Relaxed structures from a DFT study of the reaction NH3(g) + CH3* → NH2* + CH4(g) (exchange with a surface group; the molecule's H atom bonds to the surface group's C atom, and the rest of the molecule stays on the surface) at a surface Ga atom on otherwise H-covered GaN(0001), with one In atom in the nearest like top site that isn't bonded to the site

They can include metastable forms and reference structures, such as a clean host or a free molecule. Learned potentials proposed many of the starting structures, and made any amorphous part.

A slab (B3CF9Ga47H23InN49), relaxed in r2SCAN+rVV10 with the first 45 atoms held:
133
Lattice="11.0051 0 0 -5.5026 9.5307 0 0 0 27.5" pbc="T T F"
F 3.091 1.156 6
F 8.459 2.099 6
F -0.544 3.099 6
F -2.412 4.332 6
F 2.956 5.276 6
F 4.958 6.276 6
F 3.091 7.509 6
F -2.546 8.453 6
F -0.544 9.453 6
B 3.668 0 6.457
B -1.834 3.177 6.457
B 3.668 6.354 6.457
H 9.171 0 6.987
H 0.917 1.588 6.987
H 6.42 1.588 6.987
H 3.668 3.177 6.987
H 0.917 4.765 6.987
H 6.42 4.765 6.987
H -1.834 6.354 6.987
H -4.585 7.942 6.987
H 0.917 7.942 6.987
N 3.668 0 7.997
N 9.171 0 7.997
N 0.917 1.588 7.997
N 6.42 1.588 7.997
N -1.834 3.177 7.997
N 3.668 3.177 7.997
N 0.917 4.765 7.997
N 6.42 4.765 7.997
N -1.834 6.354 7.997
N 3.668 6.354 7.997
N -4.585 7.942 7.997
N 0.917 7.942 7.997
Ga 1.834 0 8.635
Ga 7.337 0 8.635
Ga -0.917 1.588 8.635
Ga 4.586 1.588 8.635
Ga 1.834 3.177 8.635
Ga 7.337 3.177 8.635
Ga -0.917 4.765 8.635
Ga 4.585 4.765 8.635
Ga -3.668 6.354 8.635
Ga 1.834 6.354 8.635
Ga -0.917 7.942 8.635
Ga 4.585 7.942 8.635
N 1.831 0 10.58
N 7.336 0.002 10.568
N -0.916 1.585 10.58
N 4.589 1.593 10.584
N 1.837 3.177 10.566
N 7.331 3.176 10.584
N -0.915 4.769 10.58
N 4.588 4.759 10.576
N 1.83 6.354 10.575
N 7.335 6.352 10.565
N -0.914 7.94 10.58
N 4.587 7.946 10.574
Ga 3.669 0.001 11.225
Ga 0.918 1.591 11.222
Ga 6.42 1.587 11.236
Ga 3.669 3.18 11.233
Ga 9.169 3.177 11.224
Ga 0.921 4.766 11.223
Ga 6.415 4.766 11.231
Ga -1.836 6.355 11.219
Ga 3.669 6.351 11.218
Ga 0.92 7.941 11.227
Ga 6.417 7.941 11.221
Ga 3.668 9.528 11.226
N 3.666 0 13.194
N 0.919 1.596 13.159
N 6.423 1.584 13.183
N -1.834 3.179 13.192
N 3.662 3.182 13.17
N 0.927 4.763 13.156
N 6.414 4.773 13.168
N 3.67 6.35 13.164
N -1.841 6.356 13.155
N 0.925 7.942 13.162
N 6.417 7.935 13.154
N 3.664 9.524 13.16
Ga 4.594 1.617 13.817
Ga 10.099 1.56 13.792
Ga 1.833 3.18 13.848
Ga 7.307 3.186 13.814
Ga -0.895 4.796 13.788
Ga 4.584 4.761 13.834
Ga -3.67 6.358 13.837
Ga 1.835 6.35 13.816
Ga -0.898 7.917 13.794
Ga 4.588 7.94 13.813
Ga -3.706 9.527 13.79
Ga 1.839 9.524 13.854
N 1.832 6.332 15.748
N -3.658 6.379 15.75
N 4.607 7.935 15.743
N 4.512 1.609 15.772
N 10.096 1.569 15.758
N 1.809 3.181 15.764
N 7.355 3.259 15.772
N 4.588 4.749 15.774
N -0.891 4.809 15.75
N -0.905 7.922 15.762
N 1.882 9.449 15.76
N -3.719 9.529 15.757
Ga -1.803 3.199 16.02
Ga -1.866 9.514 16.021
Ga 3.671 6.352 16.284
Ga 0.92 1.612 16.507
Ga 3.615 3.192 16.519
Ga 0.929 4.762 16.488
Ga 6.426 4.828 16.487
Ga -1.86 6.356 16.506
Ga 0.94 7.912 16.474
Ga 6.418 7.925 16.482
Ga 3.685 9.495 16.477
In 6.438 1.564 16.764
H 0.907 4.813 18.047
H 6.408 4.831 18.049
H 0.946 7.907 18.042
H 6.381 7.92 18.046
H 3.697 9.492 18.04
H 0.891 1.574 18.059
H -1.837 6.352 18.058
N 3.671 6.443 18.326
H 6.456 1.596 18.476
C 3.629 3.098 18.498
H 4.514 6.919 18.646
H 3.644 5.516 18.746
H 2.862 6.97 18.652
H 3.586 2.054 18.818
H 4.538 3.52 18.933
H 2.747 3.583 18.923

A slab (B3F9Ga47H19InN49), relaxed in r2SCAN+rVV10 with the first 45 atoms held:
128
Lattice="11.0051 0 0 -5.5026 9.5307 0 0 0 27.5" pbc="T T F"
F 3.091 1.156 6
F 8.459 2.099 6
F -0.544 3.099 6
F -2.412 4.332 6
F 2.956 5.276 6
F 4.958 6.276 6
F 3.091 7.509 6
F -2.546 8.453 6
F -0.544 9.453 6
B 3.668 0 6.457
B -1.834 3.177 6.457
B 3.668 6.354 6.457
H 9.171 0 6.987
H 0.917 1.588 6.987
H 6.42 1.588 6.987
H 3.668 3.177 6.987
H 0.917 4.765 6.987
H 6.42 4.765 6.987
H -1.834 6.354 6.987
H -4.585 7.942 6.987
H 0.917 7.942 6.987
N 3.668 0 7.997
N 9.171 0 7.997
N 0.917 1.588 7.997
N 6.42 1.588 7.997
N -1.834 3.177 7.997
N 3.668 3.177 7.997
N 0.917 4.765 7.997
N 6.42 4.765 7.997
N -1.834 6.354 7.997
N 3.668 6.354 7.997
N -4.585 7.942 7.997
N 0.917 7.942 7.997
Ga 1.834 0 8.635
Ga 7.337 0 8.635
Ga -0.917 1.588 8.635
Ga 4.586 1.588 8.635
Ga 1.834 3.177 8.635
Ga 7.337 3.177 8.635
Ga -0.917 4.765 8.635
Ga 4.585 4.765 8.635
Ga -3.668 6.354 8.635
Ga 1.834 6.354 8.635
Ga -0.917 7.942 8.635
Ga 4.585 7.942 8.635
N 7.338 0.002 10.577
N 4.59 1.589 10.583
N 10.089 1.576 10.583
N 1.831 3.176 10.563
N 7.334 3.163 10.578
N -0.918 4.769 10.579
N 4.589 4.76 10.576
N -3.667 6.364 10.559
N 1.824 6.357 10.571
N -0.912 7.948 10.583
N 4.586 7.951 10.572
N -3.671 9.528 10.587
Ga 3.669 0.004 11.239
Ga 0.916 1.587 11.224
Ga 6.415 1.582 11.247
Ga 3.666 3.171 11.218
Ga 9.173 3.17 11.221
Ga 0.919 4.77 11.219
Ga 6.436 4.766 11.198
Ga -1.834 6.363 11.216
Ga 3.663 6.363 11.205
Ga 0.921 7.943 11.239
Ga 6.407 7.943 11.234
Ga 3.668 9.522 11.248
N 6.461 4.774 13.117
N -1.835 6.372 13.148
N 3.659 6.361 13.143
N 3.666 0.013 13.219
N 0.919 1.593 13.162
N 6.407 1.58 13.204
N -1.827 3.165 13.185
N 3.654 3.178 13.152
N 0.921 4.769 13.151
N 0.927 7.944 13.176
N 6.395 7.936 13.173
N 3.666 9.508 13.194
Ga 4.619 4.776 13.706
Ga 10.104 1.548 13.809
Ga 1.82 3.186 13.828
Ga 7.316 3.181 13.8
Ga -0.907 4.798 13.769
Ga 1.836 6.348 13.831
Ga -3.663 6.365 13.827
Ga -0.895 7.927 13.813
Ga -3.713 9.522 13.806
Ga 4.58 1.636 13.852
Ga 4.571 7.912 13.881
Ga 1.836 9.523 13.883
N 4.693 4.755 15.58
N -0.924 4.812 15.717
N -3.645 6.391 15.736
N -0.892 1.549 15.779
N 1.793 3.202 15.757
N 7.374 3.232 15.752
N 1.822 6.313 15.766
N -0.902 7.949 15.777
N 4.566 7.856 15.847
N -3.734 9.518 15.765
N 1.875 9.455 15.791
N 4.46 1.67 15.873
Ga -1.791 3.181 16.014
Ga -1.885 9.529 16.06
Ga 3.606 3.373 16.359
Ga 6.46 4.819 16.413
Ga 3.657 6.194 16.354
Ga 0.938 1.606 16.517
Ga 0.865 4.769 16.485
Ga -1.86 6.368 16.502
Ga 0.95 7.905 16.514
Ga 6.411 7.902 16.531
Ga 3.677 9.469 16.537
In 6.443 1.575 16.792
N 3.518 4.78 17.881
H 0.723 4.731 18.034
H 6.37 4.777 17.974
H 9.186 0.031 18.09
H 0.998 1.616 18.07
H -1.829 6.335 18.051
H -4.536 7.924 18.082
H 0.92 7.896 18.07
H 4.381 4.771 18.422
H 6.356 1.688 18.5
H 2.739 4.795 18.534
